Relaxed point defects in PAsIn2 (Pna21)

Each is one defect in a periodic cell, named by the atoms that it adds and removes. Nearby atoms may have rearranged, and its site needn't be the most stable one. Unless it was free, the lattice is the bulk crystal's, which may come from another functional.

One interstitial P atom (As12In24P13, charge -3), relaxed in r2SCAN:
49
Lattice="-7.3389 0 6.9623 0 -8.4778 6.9623 7.3389 8.4778 6.9623" pbc="T T T"
In 0.529 1.031 2.686
P -0.628 -1.068 3.574
In 3.31 1.125 6.049
In 3.109 5.193 6.054
In -0.617 -5.322 6.207
In -0.74 -0.791 6.182
In -0.808 3.001 6.305
In -4.173 1.187 6.353
As -3.274 -1.353 6.738
P 0.971 1.06 6.806
As 0.455 -3.035 7.007
P 4.38 3.197 6.99
P -1.918 1.167 7.902
In 0.412 1.009 9.325
In -3.065 3.18 9.296
In -2.936 -0.946 9.353
In 4.267 3.12 9.534
In -3.117 -5.206 9.629
In -6.707 -3.095 9.608
In 4.32 -1.081 9.643
In 0.647 5.326 9.638
In 0.705 -3.161 9.658
In 4.3 7.357 9.71
P -4.273 -3.01 10.318
As 2.958 1.019 10.444
As -4.294 1.082 10.413
P 3.075 5.191 10.399
P 3.15 -3.226 10.452
P -0.564 -1.113 10.465
As -0.621 3.194 10.469
As 6.746 3.186 10.5
As -4.251 -7.41 10.586
As -0.638 -5.274 10.564
In -4.49 -2.86 12.856
In 3.036 4.946 12.944
In -0.495 -1.114 13.014
In 3.045 0.978 13.097
In -0.592 3.111 13.081
In -0.523 7.479 13.061
P -3.359 -4.849 13.724
As 0.608 5.26 13.936
P -6.695 -7.394 14.019
As 0.632 -3.291 13.959
As 4.317 -1.142 13.993
As -2.935 -1.025 13.956
P 0.627 1.014 13.967
P 4.276 3.011 14.003
In 0.646 1.034 16.547
P -0.568 -1.045 17.449

One interstitial P atom (As12In24P13, charge +2, atomic moments summing to 0.5 μB), loosely relaxed in r2SCAN:
49
Lattice="-7.3389 0 6.9623 0 -8.4778 6.9623 7.3389 8.4778 6.9623" pbc="T T T"
In 0.6 1.02 2.598
P -0.566 -1.081 3.447
In -0.482 -1.201 5.961
In -0.516 3.339 6.016
In -0.697 -5.385 6.101
In 3.055 1.083 6.143
In 3.108 5.282 6.09
As 0.652 -3.308 7.008
As -3.011 -1.023 6.962
P 0.423 1.056 7.008
P 4.239 3.178 6.988
P -1.841 1.12 7.573
In -3.083 -5.253 9.518
In 4.266 3.243 9.546
In -6.673 -3.159 9.604
In 0.674 -3.099 9.636
In 0.626 1.045 9.631
In 4.341 7.372 9.621
In -3.007 -1.105 9.654
In 4.35 -1.087 9.665
In -3.098 3.283 9.659
In 0.658 5.37 9.673
As -4.28 -7.42 10.394
As -0.602 -5.28 10.396
P -4.247 -3.196 10.439
As 6.735 3.182 10.446
P 3.07 -3.128 10.5
P -0.586 -1.055 10.456
As -4.285 1.058 10.471
As 3.101 1.072 10.472
As -0.598 3.211 10.481
P 3.093 5.313 10.451
In -4.495 -7.39 12.978
In -4.256 -3.214 12.966
In -0.607 -0.98 13.014
In 3.015 5.172 12.983
In -0.612 7.454 13.023
In 2.987 1.091 13.108
In -0.669 3.143 13.109
P 0.568 1.079 13.932
P 4.249 3.171 13.933
As 0.589 5.306 13.94
P -6.806 -7.427 13.969
P -2.975 -5.441 14.014
As 0.65 -3.079 13.994
As -3.082 -1.109 13.982
As 4.28 -1.04 13.959
In 0.566 1.029 16.481
P -0.576 -1.044 17.434

One interstitial P atom (As12In24P13, charge -2, atomic moments summing to 0.5 μB), relaxed in r2SCAN:
49
Lattice="-7.3389 0 6.9623 0 -8.4778 6.9623 7.3389 8.4778 6.9623" pbc="T T T"
In 0.559 1.029 2.627
P -0.609 -1.053 3.542
In 3.219 1.14 6.045
In 3.102 5.228 6.044
In -0.726 -0.895 6.131
In -0.658 -5.341 6.18
In -0.771 3.059 6.243
In -4.187 1.178 6.271
As -3.256 -1.29 6.801
P 0.841 1.032 6.855
As 0.467 -3.096 7.007
P 4.314 3.199 6.992
P -1.772 1.132 7.932
In -2.986 3.183 9.34
In -2.888 -0.989 9.426
In 0.491 0.993 9.45
In 4.259 3.16 9.541
In -3.111 -5.208 9.592
In -6.698 -3.096 9.61
In 4.319 -1.092 9.629
In 0.669 5.345 9.649
In 0.725 -3.181 9.658
In 4.316 7.375 9.675
P -4.264 -3.036 10.335
P 3.164 -3.234 10.446
As -4.262 1.078 10.388
P 3.092 5.235 10.422
As -4.252 -7.404 10.538
As -0.626 -5.296 10.523
P -0.528 -1.142 10.502
As 3.007 1.03 10.461
As -0.574 3.206 10.503
As 6.74 3.195 10.485
In -4.48 -2.952 12.872
In 2.976 5.026 12.965
In -0.555 7.483 13.036
In -0.542 -1.107 13.051
In 3.011 1.017 13.11
In -0.642 3.11 13.112
P -3.293 -4.925 13.759
As -3.015 -1.032 13.943
As 0.557 5.268 13.943
P -6.707 -7.397 13.971
As 0.632 -3.27 13.971
As 4.297 -1.105 13.976
P 0.593 1.02 13.969
P 4.241 3.068 13.976
In 0.627 1.042 16.541
P -0.575 -1.042 17.43

One interstitial As atom (As13In24P12, charge +1), loosely relaxed in r2SCAN:
49
Lattice="-7.3389 0 6.9623 0 -8.4778 6.9623 7.3389 8.4778 6.9623" pbc="T T T"
In 0.556 1.05 2.632
P -0.591 -1.063 3.469
In -0.618 -1.105 6.02
In 3.092 5.15 5.986
In -0.691 -5.34 6.113
In -4.508 0.915 6.091
In 3.026 0.998 6.096
In -0.837 2.844 6.162
P 0.608 0.928 6.937
P 4.237 3.098 6.914
P 0.507 -7.376 7.042
As 0.585 -3.22 6.983
As -3.063 -1.092 6.99
In 0.636 0.983 9.475
In -3.224 3.099 9.459
In 4.278 3.132 9.484
In -3.094 -5.346 9.588
In -6.698 -3.112 9.554
In 0.641 -3.126 9.619
In -2.996 -1.173 9.615
In 4.346 -1.218 9.563
In 4.339 7.34 9.593
In 0.891 5.69 10.072
As -0.585 3.257 10.158
As -4.333 -7.52 10.424
P 3.069 -3.264 10.412
P -4.279 -3.239 10.408
As -4.296 0.944 10.449
As 3.094 0.973 10.406
As 6.733 3.223 10.431
As -0.62 -5.269 10.532
P -0.579 -1.048 10.464
P 3.271 5.214 10.579
In -4.308 -3.336 12.962
In -0.607 -0.857 13.004
In 2.986 1.073 13.05
In -0.705 3.324 12.971
In 3.155 5.181 13.138
P 0.536 1.262 13.801
P -3.308 -5.504 13.866
As -3.067 -1.172 13.891
As 4.192 -1.107 13.928
As 0.606 5.403 13.857
P 4.26 3.073 13.986
As 1.096 -2.4 14.359
As -0.889 -3.721 14.93
In 0.567 1.114 16.391
P -0.652 -0.877 17.509
In -0.695 -0.895 20.067

One interstitial As atom (As13In24P12, charge +3), loosely relaxed in r2SCAN:
49
Lattice="-7.3389 0 6.9623 0 -8.4778 6.9623 7.3389 8.4778 6.9623" pbc="T T T"
In 0.588 1.013 2.571
P -0.552 -1.085 3.447
In -0.478 -1.19 5.96
In -0.547 3.298 6.017
In -0.692 -5.385 6.081
In 3.122 1.092 6.082
In 3.086 5.301 6.098
As 0.632 -3.302 7.019
As -3.015 -0.999 6.984
P 0.451 1.043 7.028
P 4.229 3.192 6.97
As -1.848 1.085 7.893
In -3.063 -5.28 9.529
In 4.285 3.258 9.528
In -6.68 -3.174 9.599
In 0.654 -3.096 9.64
In 0.661 5.37 9.641
In 4.36 7.384 9.619
In -3.043 -1.181 9.702
In 4.367 -1.069 9.657
In 0.732 1.037 9.662
In -3.135 3.36 9.661
As -4.281 -7.431 10.389
As -0.59 -5.293 10.399
P -0.593 -1.037 10.434
As -4.28 1.066 10.418
As -0.601 3.194 10.433
As 6.743 3.169 10.432
P 3.099 5.324 10.422
P -4.262 -3.247 10.463
P 3.049 -3.075 10.506
As 3.167 1.093 10.507
In 2.964 5.103 12.933
In -4.508 -7.376 12.971
In -4.295 -3.156 12.982
In -0.595 -0.981 12.993
In -0.62 7.457 13.002
In 2.996 1.107 13.14
In -0.676 3.127 13.08
P 0.569 1.076 13.919
P 4.267 3.196 13.944
As 0.565 5.304 13.932
P -6.817 -7.432 13.951
P -3.01 -5.435 13.995
As 0.621 -3.107 13.968
As -3.065 -1.08 13.977
As 4.282 -1.031 13.961
In 0.568 1.017 16.467
P -0.567 -1.056 17.421

One interstitial As atom (As13In24P12, charge -1), loosely relaxed in r2SCAN:
49
Lattice="-7.3389 0 6.9623 0 -8.4778 6.9623 7.3389 8.4778 6.9623" pbc="T T T"
In 0.616 1.076 2.48
P -0.536 -1.024 3.436
In -0.684 -0.879 5.965
In 3.055 1.141 6.046
In -0.786 -5.377 6.058
In -0.567 3.075 6.133
In 3.136 5.266 6.113
As -3.228 -0.86 6.846
P 0.672 1.025 6.959
P 4.284 3.171 6.979
As -0.794 -3.011 7.344
As 1.455 -4.211 7.351
In -3.035 -5.198 9.456
In -2.922 -1.047 9.453
In 0.635 1.039 9.525
In 4.292 3.244 9.542
In -3.097 3.289 9.461
In -6.633 -3.095 9.585
In 4.362 -1.072 9.605
In 0.698 5.353 9.591
In 4.352 7.428 9.643
In 0.733 -3.145 9.721
As -4.257 -7.348 10.427
P -4.183 -3.1 10.355
P -0.539 -1.036 10.449
As -4.237 1.09 10.373
As -0.596 3.193 10.413
As 6.781 3.218 10.424
P 3.125 5.327 10.44
As -0.592 -5.309 10.474
P 3.171 -3.13 10.534
As 3.097 1.069 10.457
In -4.063 -3.136 12.9
In -4.484 -7.183 13.044
In -0.577 -1.029 12.996
In 3.128 5.289 13.014
In -0.61 7.359 13.005
In 2.914 1.03 13.097
In -0.649 3.1 13.057
P -6.886 -7.475 13.856
P -2.957 -5.303 13.875
As 0.637 -3.193 13.911
As -3.022 -0.985 13.924
P 0.533 1.023 13.944
P 4.122 3.089 13.876
As 0.622 5.238 13.911
As 4.272 -1.049 13.969
In 0.612 1.024 16.501
P -0.558 -1.069 17.402

One interstitial As atom (As13In24P12, charge -3), relaxed in r2SCAN:
49
Lattice="-7.3389 0 6.9623 0 -8.4778 6.9623 7.3389 8.4778 6.9623" pbc="T T T"
In 0.538 1.028 2.695
P -0.63 -1.071 3.569
In 3.33 1.134 6.03
In 3.116 5.199 6.066
In -0.627 -5.32 6.212
In -0.74 -0.807 6.167
In -4.216 1.194 6.332
In -0.779 3.026 6.281
As -3.297 -1.367 6.726
P 0.998 1.048 6.792
As 0.442 -3.036 7.015
P 4.39 3.201 6.985
As -1.91 1.153 7.888
In 0.492 0.995 9.331
In -3.098 3.238 9.304
In -2.966 -1.005 9.36
In 4.272 3.128 9.525
In -3.119 -5.212 9.641
In -6.717 -3.101 9.607
In 4.335 -1.071 9.634
In 0.641 5.315 9.64
In 0.693 -3.147 9.663
In 4.294 7.346 9.723
P -4.289 -3.029 10.343
As -4.277 1.085 10.392
As -0.627 3.173 10.445
P 3.067 5.181 10.403
P 3.138 -3.193 10.466
P -0.571 -1.102 10.461
As 2.989 1.024 10.466
As 6.742 3.184 10.506
As -4.258 -7.415 10.582
As -0.634 -5.271 10.555
In -4.497 -2.843 12.884
In 3.025 4.93 12.947
In -0.483 -1.111 13.007
In 3.047 0.975 13.122
In -0.589 3.112 13.06
In -0.526 7.474 13.063
P -3.364 -4.839 13.721
As 0.601 5.256 13.937
P -6.715 -7.393 14.025
As 0.642 -3.28 13.961
As 4.321 -1.143 14.006
As -2.92 -1.012 13.952
P 0.625 1.019 13.964
P 4.272 3.009 14.018
In 0.64 1.035 16.543
P -0.562 -1.047 17.452

One interstitial As atom (As13In24P12, charge +2, atomic moments summing to 0.5 μB), loosely relaxed in r2SCAN:
49
Lattice="-7.3389 0 6.9623 0 -8.4778 6.9623 7.3389 8.4778 6.9623" pbc="T T T"
In 0.604 1.022 2.586
P -0.564 -1.075 3.442
In -0.51 -1.159 5.959
In -0.542 3.303 6.016
In -0.691 -5.382 6.1
In 3.082 1.095 6.13
In 3.105 5.28 6.087
As -3.054 -1.078 6.945
As 0.615 -3.275 7.002
P 0.503 1.057 6.987
P 4.249 3.186 6.982
As -1.863 1.103 7.751
In -3.077 -5.266 9.526
In 4.269 3.247 9.54
In -6.676 -3.159 9.609
In 0.663 -3.096 9.628
In 0.658 1.051 9.638
In -3.108 3.318 9.646
In 4.346 7.366 9.617
In -3.025 -1.147 9.666
In 4.355 -1.08 9.653
In 0.663 5.373 9.657
As -4.279 -7.431 10.39
As -0.596 -5.282 10.392
As 6.736 3.18 10.445
P -4.257 -3.218 10.461
P 3.06 -3.109 10.497
P -0.589 -1.05 10.453
As -4.274 1.061 10.452
As 3.119 1.077 10.484
As -0.598 3.219 10.475
P 3.094 5.309 10.451
In -4.473 -7.387 12.978
In -4.292 -3.168 12.991
In -0.59 -0.996 13.012
In 2.995 5.128 12.981
In -0.604 7.458 13.016
In 2.994 1.08 13.121
In -0.664 3.142 13.107
P 0.572 1.074 13.926
P 4.255 3.157 13.941
As 0.582 5.302 13.945
P -6.795 -7.425 13.957
P -3.022 -5.365 13.97
As 0.646 -3.109 13.979
As -3.065 -1.089 13.974
As 4.288 -1.05 13.956
In 0.568 1.027 16.476
P -0.573 -1.046 17.428

One interstitial As atom (As13In24P12, charge -2, atomic moments summing to 0.6 μB), relaxed in r2SCAN:
49
Lattice="-7.3389 0 6.9623 0 -8.4778 6.9623 7.3389 8.4778 6.9623" pbc="T T T"
In 0.567 1.027 2.636
P -0.609 -1.055 3.54
In 3.243 1.148 6.024
In -0.721 -0.899 6.121
In 3.107 5.233 6.055
In -0.667 -5.339 6.182
In -0.748 3.079 6.231
In -4.222 1.182 6.255
As -3.271 -1.301 6.788
P 0.881 1.026 6.843
As 0.454 -3.096 7.013
P 4.326 3.202 6.985
As -1.777 1.126 7.926
In -3.022 3.239 9.346
In -2.914 -1.039 9.431
In 0.554 0.982 9.451
In 4.265 3.163 9.531
In -3.11 -5.217 9.604
In -6.706 -3.1 9.606
In 4.328 -1.084 9.62
In 0.709 -3.171 9.661
In 0.665 5.336 9.657
In 4.314 7.362 9.687
P -4.277 -3.055 10.352
As -4.248 1.081 10.368
P 3.089 5.223 10.425
As -4.258 -7.413 10.533
As -0.622 -5.296 10.521
P 3.149 -3.204 10.457
P -0.536 -1.132 10.5
As 3.033 1.034 10.481
As -0.582 3.189 10.48
As 6.738 3.193 10.488
In -4.49 -2.938 12.891
In -0.533 -1.108 13.047
In 2.967 5.012 12.968
In -0.557 7.483 13.038
In 3.013 1.013 13.133
In -0.636 3.112 13.092
P -3.3 -4.915 13.752
As -3.004 -1.023 13.937
As 0.551 5.268 13.941
P -6.72 -7.395 13.978
As 0.641 -3.262 13.977
As 4.301 -1.106 13.988
P 0.59 1.023 13.966
P 4.239 3.066 13.988
In 0.622 1.04 16.537
P -0.574 -1.044 17.432

One interstitial In atom (As12In25P12, charge +3), loosely relaxed in r2SCAN:
49
Lattice="-7.3389 0 6.9623 0 -8.4778 6.9623 7.3389 8.4778 6.9623" pbc="T T T"
In 0.62 0.95 2.556
P -0.581 -1.11 3.437
In -0.686 -1.034 5.961
In 3.068 1.167 6.037
In 3.109 5.277 6.008
In -0.717 -5.455 6.093
In -4.318 1.047 6.091
In -0.669 3.147 6.16
P 4.25 3.196 6.949
As 0.654 -3.164 6.97
As -3.086 -1.101 6.967
P 0.616 0.992 6.981
In 1.901 -1.042 8.308
In -3.115 -5.31 9.483
In -3.143 3.228 9.502
In 4.24 3.186 9.5
In -6.67 -3.167 9.608
In -3.023 -1.143 9.591
In 0.375 1.186 9.636
In 0.759 5.35 9.596
In 4.343 7.329 9.568
In 0.543 -3.32 9.726
As -4.219 -7.475 10.437
P -4.239 -3.229 10.403
P 3.082 -3.124 10.393
P -0.601 -1.089 10.441
As 3.035 0.945 10.357
As -4.256 1.027 10.408
As 6.723 3.157 10.44
P 3.136 5.251 10.445
As -0.657 -5.449 10.496
As -0.692 3.341 10.508
In -4.179 -3.345 12.927
In -0.466 -1.032 13.002
In 2.989 1.041 13.049
In 3.089 5.218 12.995
In -0.654 3.159 13.148
In -0.549 7.451 13.082
P -6.711 -7.409 13.94
P -3.068 -5.383 13.933
As 0.637 -3.211 13.925
As -3.068 -1.094 13.927
As 4.293 -1.068 13.898
P 0.58 1.069 13.929
P 4.23 3.122 13.892
As 0.64 5.287 13.944
In 0.67 1.049 16.499
In -2.712 -1.135 16.653
P -0.389 -1.056 17.482

One interstitial In atom (As12In25P12, charge +1), relaxed in r2SCAN:
49
Lattice="-7.3389 0 6.9623 0 -8.4778 6.9623 7.3389 8.4778 6.9623" pbc="T T T"
In 0.594 1.029 2.552
P -0.555 -1.066 3.459
In -0.561 -1.07 6.001
In -0.688 -5.351 6.109
In -4.4 1.102 6.08
In 3.026 1.106 6.079
In -0.626 3.209 6.076
In 3.099 5.277 6.094
As -3.104 -1.133 6.922
P 4.265 3.176 6.929
As 0.581 -3.21 6.985
P 0.599 1.067 6.969
In -1.879 1.07 8.302
In -3.069 -5.293 9.533
In 4.296 3.259 9.483
In -6.705 -3.157 9.578
In 0.623 -3.09 9.61
In 4.388 -1.062 9.578
In 0.799 1.031 9.616
In -3.172 3.423 9.623
In 0.678 5.359 9.608
In 4.355 7.365 9.627
In -3.104 -1.275 9.658
As -4.273 -7.447 10.426
As -0.59 -5.287 10.423
P -0.615 -1.029 10.434
As -4.26 1.06 10.399
As -0.595 3.197 10.435
As 6.739 3.176 10.437
P 3.099 5.288 10.415
P -4.314 -3.287 10.492
P 3.03 -3.022 10.5
As 3.211 1.088 10.51
In -4.296 -3.19 13.033
In -0.583 -1.016 13.001
In 3.027 5.165 12.961
In -0.591 7.455 12.997
In 3.027 1.076 13.146
In -0.649 3.13 13.08
P -6.785 -7.414 13.919
P -3.101 -5.271 13.935
As 0.622 -3.159 13.933
As -3.062 -1.049 13.912
P 0.589 1.061 13.913
P 4.249 3.163 13.944
As 0.582 5.289 13.915
As 4.303 -1.062 13.962
In 0.592 1.027 16.472
P -0.555 -1.061 17.402

One interstitial In atom (As12In25P12, charge +2, atomic moments summing to 0.6 μB), loosely relaxed in r2SCAN:
49
Lattice="-7.3389 0 6.9623 0 -8.4778 6.9623 7.3389 8.4778 6.9623" pbc="T T T"
In 0.614 0.954 2.558
P -0.573 -1.11 3.453
In -0.666 -1.046 5.986
In 3.108 5.253 6.024
In -0.7 -5.446 6.084
In -4.33 1.056 6.102
In 3.056 1.155 6.055
In -0.679 3.14 6.158
As 0.614 -3.229 6.949
As -3.085 -1.094 6.963
P 0.599 1.025 6.982
P 4.267 3.18 6.958
In 1.876 -1.054 8.292
In -3.115 -5.311 9.496
In -3.139 3.235 9.513
In 4.262 3.195 9.515
In -6.656 -3.166 9.612
In -3.002 -1.129 9.592
In 0.438 1.206 9.637
In 0.744 5.357 9.586
In 4.35 7.341 9.578
In 0.543 -3.334 9.696
In 4.566 -1.129 9.69
As -4.245 -7.472 10.438
P -4.227 -3.214 10.412
P 3.06 -3.149 10.412
P -0.572 -1.083 10.407
As -4.257 1.031 10.415
As 3.055 0.999 10.401
As 6.742 3.155 10.424
P 3.129 5.264 10.44
As -0.667 -5.447 10.499
As -0.685 3.339 10.504
In -4.203 -3.32 12.942
In -0.489 -1.038 12.97
In 3.091 5.217 12.995
In 3.02 1.059 13.069
In -0.644 3.141 13.14
In -0.547 7.429 13.063
P -6.729 -7.431 13.937
P -3.086 -5.366 13.937
As 0.632 -3.213 13.917
As -3.03 -1.087 13.914
As 4.299 -1.079 13.905
P 0.599 1.054 13.908
P 4.246 3.136 13.906
As 0.643 5.272 13.948
In 0.648 1.039 16.472
P -0.427 -1.056 17.464

P in place of one In atom (As12In23P13, charge +2), relaxed in r2SCAN:
48
Lattice="-7.3389 0 6.9623 0 -8.4778 6.9623 7.3389 8.4778 6.9623" pbc="T T T"
P 0.589 1.03 2.562
P -0.425 -0.82 3.352
In -0.534 -0.952 5.996
In 3.069 5.245 6.048
In 2.977 1.097 6.128
In -0.609 3.08 6.132
In -0.688 -5.328 6.188
In -4.315 1.094 6.231
As 0.626 -3.167 6.873
As -3.026 -1.087 6.882
P 4.246 3.166 6.937
P 0.603 1.052 7.014
P 0.578 -7.417 7.276
In -3.095 -5.351 9.517
In 0.702 -3.105 9.509
In -3.03 -1.133 9.513
In 4.25 3.228 9.514
In -3.13 3.281 9.479
In -6.59 -3.126 9.578
In 4.346 -1.055 9.613
In 0.576 0.998 9.578
In 0.646 5.352 9.616
In 4.316 7.456 9.599
As -4.487 1.048 10.34
As -0.479 -5.496 10.351
P -4.178 -3.218 10.427
P 3.076 -3.137 10.437
P -0.635 -1.104 10.438
As -0.66 3.158 10.441
P 3.114 5.322 10.42
As -4.338 -7.424 10.536
As 3.056 1.073 10.452
As 6.735 3.23 10.486
In -4.21 -3.207 12.986
In -0.589 -1.032 13.004
In 3.088 5.224 12.972
In 2.991 1.09 13.079
In -0.679 3.109 13.078
In -0.611 7.416 13.089
P -3.055 -5.294 13.884
As 0.591 -3.199 13.91
As 4.25 -1.056 13.937
As -3.055 -1.039 13.914
P 0.577 1.051 13.921
P 4.238 3.15 13.934
As 0.625 5.26 13.913
In 0.559 1.052 16.476
P -0.573 -1.032 17.461

P in place of one In atom (As12In23P13, charge +1, atomic moments summing to 0.5 μB), loosely relaxed in r2SCAN:
48
Lattice="-7.3389 0 6.9623 0 -8.4778 6.9623 7.3389 8.4778 6.9623" pbc="T T T"
P 0.574 1.028 2.58
P -0.497 -0.888 3.343
In -0.55 -0.964 5.963
In 3.072 5.248 6.038
In 3.004 1.098 6.074
In -0.617 3.101 6.088
In -0.683 -5.339 6.189
In -4.335 1.095 6.24
As 0.62 -3.165 6.883
As -3.026 -1.08 6.906
P 4.248 3.167 6.939
P 0.61 1.057 6.963
P 0.567 -7.413 7.252
In -3.108 -5.315 9.537
In 0.69 -3.117 9.524
In -3.011 -1.11 9.545
In 0.582 1.003 9.532
In 4.247 3.222 9.515
In -3.08 3.269 9.491
In -6.64 -3.131 9.606
In 4.349 -1.068 9.612
In 0.659 5.352 9.625
In 4.311 7.421 9.623
As -0.529 -5.412 10.338
As -4.379 1.068 10.328
P -4.215 -3.188 10.43
P 3.085 -3.153 10.427
P -0.611 -1.09 10.427
As 3.054 1.062 10.445
As -0.617 3.165 10.437
P 3.102 5.305 10.439
As -4.326 -7.426 10.539
As 6.724 3.197 10.483
In -4.219 -3.212 12.99
In -0.585 -1.033 12.995
In 3.087 5.231 12.996
In 2.99 1.089 13.08
In -0.673 3.112 13.077
In -0.607 7.433 13.101
P -3.051 -5.293 13.889
As 0.597 -3.196 13.915
As 4.246 -1.058 13.946
As -3.053 -1.041 13.915
P 0.576 1.048 13.929
P 4.235 3.149 13.943
As 0.618 5.264 13.93
In 0.569 1.033 16.49
P -0.574 -1.045 17.467

As in place of one In atom (As13In23P12, charge +1, atomic moments summing to 0.5 μB), relaxed in r2SCAN:
48
Lattice="-7.3389 0 6.9623 0 -8.4778 6.9623 7.3389 8.4778 6.9623" pbc="T T T"
As 0.584 1.036 2.576
P -0.541 -0.992 3.419
In -0.565 -0.995 6.015
In 3.08 5.25 6.044
In 3.007 1.099 6.114
In -0.629 3.115 6.124
In -0.68 -5.331 6.153
In -4.322 1.099 6.185
As 0.622 -3.178 6.913
As -3.046 -1.075 6.922
P 4.253 3.171 6.947
P 0.599 1.055 6.964
In -3.111 -5.299 9.52
In 0.694 -3.104 9.55
In 0.581 1.011 9.532
In 4.245 3.224 9.516
In -3.079 3.276 9.497
In -6.645 -3.148 9.598
In -3.007 -1.122 9.555
In 4.344 -1.07 9.607
In 0.658 5.351 9.616
In 4.31 7.403 9.608
As -0.572 -5.327 10.397
P -4.226 -3.191 10.436
P 3.089 -3.151 10.438
P -0.607 -1.078 10.434
As -4.302 1.067 10.388
As 3.054 1.062 10.443
As -0.616 3.171 10.439
P 3.095 5.303 10.437
As -4.31 -7.428 10.496
As 6.721 3.19 10.461
In -4.228 -3.214 12.995
In -0.584 -1.028 13
In 3.082 5.236 12.994
In 2.996 1.091 13.079
In -0.669 3.117 13.08
In -0.602 7.431 13.058
P -3.063 -5.296 13.9
As 0.605 -3.189 13.92
As 4.259 -1.056 13.935
As -3.053 -1.049 13.918
P 0.581 1.053 13.925
P 4.242 3.157 13.929
As 0.615 5.271 13.925
P -6.761 -7.411 14.058
In 0.571 1.029 16.484
P -0.578 -1.051 17.44

In in place of one P atom (As12In25P11, charge -2), loosely relaxed in r2SCAN:
48
Lattice="-7.3389 0 6.9623 0 -8.4778 6.9623 7.3389 8.4778 6.9623" pbc="T T T"
In 0.57 1.003 2.664
P -0.603 -1.096 3.58
In 3.086 5.231 6.02
In -0.74 -5.289 6.086
In -0.553 -1.044 6.119
In -4.222 1.126 6.067
In 3.03 1.088 6.179
In -0.629 3.178 6.156
As 0.635 -3.173 6.974
As -3.008 -1.057 6.991
P 0.594 1.083 6.98
P 4.255 3.171 6.974
In -3.057 -5.221 9.454
In 0.581 1.027 9.536
In -3.09 3.199 9.539
In 4.255 3.259 9.531
In 4.37 7.382 9.549
In 0.652 -3.156 9.604
In -6.695 -3.094 9.57
In -3.024 -1.075 9.628
In 4.321 -1.112 9.565
In 0.669 5.329 9.589
As -4.196 -7.407 10.367
P -4.265 -3.178 10.43
P 3.084 -3.188 10.43
P -0.58 -1.07 10.45
As 3.07 1.057 10.433
As 6.725 3.223 10.389
P 3.08 5.337 10.442
As -0.626 -5.269 10.51
As -4.267 1.061 10.538
As -0.609 3.178 10.471
In -0.637 7.407 12.92
In -4.254 -3.28 12.998
In -0.575 -1.044 13.014
In 2.997 5.344 13.016
In 3.013 1.107 13.092
In -0.648 3.062 13.123
In -6.731 -7.419 13.923
As 0.645 -3.188 13.927
As -3.061 -1.094 13.9
As 4.231 -1.093 13.876
P 4.159 3.262 13.863
As 0.521 5.251 13.9
P -2.997 -5.285 13.95
P 0.597 1.01 13.952
In 0.611 1.022 16.541
P -0.609 -1.109 17.319

In in place of one P atom (As12In25P11, charge -1, atomic moments summing to 0.6 μB), loosely relaxed in r2SCAN:
48
Lattice="-7.3389 0 6.9623 0 -8.4778 6.9623 7.3389 8.4778 6.9623" pbc="T T T"
In 0.574 1.015 2.723
P -0.591 -1.096 3.597
In -0.846 -5.337 6.009
In 3.071 5.22 6.012
In -0.521 -1.111 6.138
In -4.192 1.085 6.053
In 3.049 1.089 6.18
In -0.62 3.139 6.183
As 0.629 -3.304 6.985
As -2.975 -1.071 7.004
P 0.618 1.041 6.989
P 4.262 3.186 6.972
In -3.045 -5.221 9.483
In 0.591 1.026 9.545
In -3.085 3.201 9.536
In 4.247 3.256 9.524
In 0.66 -3.167 9.623
In -6.675 -3.071 9.572
In -3.011 -1.074 9.643
In 4.311 -1.104 9.558
In 0.685 5.334 9.593
In 4.386 7.383 9.572
As -4.194 -7.412 10.362
P -4.255 -3.176 10.433
P 3.095 -3.186 10.428
P -0.567 -1.075 10.45
As 3.078 1.061 10.439
As 6.732 3.228 10.351
P 3.094 5.338 10.442
As -0.623 -5.267 10.536
As -4.251 1.063 10.541
As -0.599 3.191 10.459
In -4.252 -3.302 12.995
In -0.592 -1.039 13.011
In 3.03 5.359 13.004
In 2.964 1.107 13.086
In -0.65 3.151 13.105
P -3.001 -5.307 13.947
As 0.635 -3.182 13.932
As -3.077 -1.11 13.9
As 4.187 -1.081 13.898
P 0.552 1.058 13.926
P 4.122 3.242 13.888
As 0.55 5.372 13.887
In -6.699 -7.41 13.971
In 0.629 1.038 16.504
P -0.601 -1.08 17.29
In -0.753 -1.023 19.816

In in place of one As atom (As11In25P12, charge -2), loosely relaxed in r2SCAN:
48
Lattice="-7.3389 0 6.9623 0 -8.4778 6.9623 7.3389 8.4778 6.9623" pbc="T T T"
In 0.56 1.065 2.531
P -0.589 -1.024 3.426
In -0.569 -0.992 6.012
In -0.714 -5.375 6.121
In 3.018 1.054 6.128
In -4.399 1.158 6.139
In 3.098 5.24 6.099
In -0.653 3.114 6.152
As -3.092 -0.981 6.893
In 0.598 -3.204 6.956
P 0.612 1.1 6.971
P 4.262 3.143 6.96
In -3.047 -5.248 9.471
In -2.97 -1.065 9.529
In 0.573 1.013 9.522
In -3.108 3.243 9.543
In 4.264 3.221 9.517
In -6.653 -3.124 9.649
In 0.686 -3.097 9.632
In 4.333 -1.118 9.605
In 0.66 5.349 9.598
In 4.329 7.414 9.61
As -4.283 -7.387 10.448
P -4.178 -3.157 10.359
As 3.06 1.047 10.428
As -4.29 1.05 10.435
As -0.608 3.186 10.449
As 6.72 3.165 10.423
P 3.092 5.31 10.434
As -0.607 -5.279 10.496
P 3.111 -3.169 10.533
P -0.593 -1.03 10.504
In -4.247 -3.267 12.942
In -0.604 -0.991 13.04
In 3.108 5.271 13.015
In -0.58 7.39 13.029
In 2.97 1.067 13.062
In -0.651 3.124 13.09
P -6.82 -7.466 13.898
P -3.04 -5.317 13.947
As 0.602 -3.171 13.926
As -3.04 -1.091 13.932
As 4.272 -1.057 13.934
P 0.58 1.054 13.938
P 4.179 3.123 13.88
As 0.629 5.251 13.946
In 0.583 1.029 16.49
P -0.58 -1.067 17.419
